Relaxed structures from a DFT study of gaseous SnMe3(CH2tBu); name: trimethyl(neopentyl)tin

They can include metastable forms and fragments. An ion may have rearranged or come apart. Learned potentials proposed many of the starting structures.

The neutral form of SnMe3(CH2tBu) (8 C, 20 H and 1 Sn atoms, singlet), relaxed in ωB97X-D3(BJ):
29
pbc="F F F"
Sn -0.651 -1.32 0.352
C 0.033 -1.668 2.347
H -0.052 -2.735 2.603
H 1.085 -1.368 2.461
H -0.568 -1.093 3.068
C 0.629 -2.376 -0.996
H 1.675 -2.047 -0.9
H 0.314 -2.234 -2.04
H 0.586 -3.452 -0.767
C -2.621 -2.128 0.162
H -3.317 -1.622 0.849
H -2.997 -1.998 -0.864
H -2.626 -3.203 0.397
C 0.884 1.208 -1.815
C 0.464 1.569 -0.383
C 0.174 3.078 -0.317
C 1.609 1.237 0.585
C -0.809 0.793 0.007
H 0.083 1.451 -2.532
H 1.786 1.768 -2.114
H 1.109 0.135 -1.91
H -0.661 3.347 -0.985
H 1.055 3.668 -0.621
H -0.102 3.382 0.707
H 2.499 1.852 0.373
H 1.912 0.18 0.502
H 1.311 1.421 1.631
H -1.213 1.201 0.95
H -1.593 0.954 -0.752

The cation of SnMe3(CH2tBu) (8 C, 20 H and 1 Sn atoms, charge +1, doublet), relaxed in ωB97X-D3(BJ):
29
pbc="F F F"
Sn -0.596 -1.629 0.418
C 0.085 -1.566 2.411
H -0.082 -2.56 2.856
H 1.156 -1.33 2.46
H -0.486 -0.829 2.992
C 0.702 -2.379 -1.064
H 1.726 -2.006 -0.936
H 0.333 -2.14 -2.07
H 0.711 -3.476 -0.947
C -2.657 -1.98 0.135
H -3.255 -1.337 0.796
H -2.942 -1.807 -0.911
H -2.866 -3.031 0.387
C 0.879 1.205 -1.841
C 0.463 1.485 -0.391
C 0.087 2.997 -0.25
C 1.601 1.164 0.589
C -0.812 0.794 -0.028
H 0.068 1.448 -2.545
H 1.751 1.821 -2.108
H 1.163 0.153 -1.986
H -0.745 3.274 -0.915
H 0.97 3.588 -0.538
H -0.18 3.255 0.786
H 2.465 1.815 0.387
H 1.947 0.124 0.477
H 1.295 1.323 1.635
H -1.19 0.929 0.997
H -1.59 0.695 -0.798

The neutral form of SnMe2(CH2tBu) (7 C, 17 H and 1 Sn atoms, doublet), relaxed in ωB97X-D3(BJ):
25
pbc="F F F"
Sn 0.345 -1.76 -0.208
C 2.367 -1.795 0.536
H 2.452 -1.251 1.488
H 3.025 -1.31 -0.204
H 2.713 -2.828 0.685
C 0.348 -2.874 -2.052
H 0.666 -3.913 -1.884
H -0.652 -2.882 -2.51
H 1.052 -2.402 -2.756
C 0.229 1.191 1.594
C -0.719 1.18 0.386
C -2.097 0.664 0.824
C -0.868 2.615 -0.149
C -0.15 0.283 -0.728
H 0.301 0.191 2.055
H -0.127 1.888 2.37
H 1.245 1.501 1.299
H -2.528 1.305 1.611
H -2.8 0.648 -0.024
H -2.027 -0.362 1.224
H 0.109 3.025 -0.455
H -1.292 3.284 0.618
H -1.534 2.64 -1.027
H 0.792 0.715 -1.114
H -0.851 0.244 -1.579

The cation of SnMe2(CH2tBu) (7 C, 17 H and 1 Sn atoms, charge +1, singlet), relaxed in ωB97X-D3(BJ):
25
pbc="F F F"
Sn 0.814 -1.184 -0.72
C 2.211 -1.915 0.67
H 2.91 -1.126 0.978
H 2.761 -2.76 0.231
H 1.667 -2.281 1.555
C -0.14 -2.614 -1.926
H -0.389 -3.505 -1.331
H -1.048 -2.196 -2.382
H 0.554 -2.917 -2.726
C 0.387 1.427 1.51
C -0.508 1.212 0.281
C -1.468 0.037 0.546
C -1.317 2.483 -0.009
C 0.365 0.863 -0.951
H 0.995 0.535 1.745
H -0.22 1.651 2.4
H 1.077 2.269 1.351
H -2.155 0.235 1.383
H -2.075 -0.215 -0.339
H -0.922 -0.887 0.879
H -0.647 3.324 -0.245
H -1.922 2.768 0.867
H -1.998 2.339 -0.862
H 1.269 1.485 -1.015
H -0.199 0.971 -1.891

The anion of SnMe2(CH2tBu) (7 C, 17 H and 1 Sn atoms, charge -1, singlet), relaxed in ωB97X-D3(BJ):
25
pbc="F F F"
Sn 0.082 -2.037 0.064
C 2.252 -1.74 0.483
H 2.426 -1.268 1.467
H 2.708 -1.1 -0.294
H 2.777 -2.712 0.48
C 0.461 -2.721 -2.02
H 0.933 -3.721 -2.027
H -0.478 -2.787 -2.597
H 1.138 -2.017 -2.538
C 0.232 1.14 1.594
C -0.727 1.115 0.394
C -2.139 0.764 0.889
C -0.764 2.521 -0.237
C -0.255 0.068 -0.63
H 0.235 0.165 2.108
H -0.056 1.918 2.326
H 1.265 1.341 1.263
H -2.496 1.492 1.642
H -2.856 0.763 0.049
H -2.15 -0.242 1.337
H 0.241 2.817 -0.584
H -1.117 3.286 0.481
H -1.436 2.536 -1.112
H 0.706 0.396 -1.074
H -0.982 0.021 -1.464
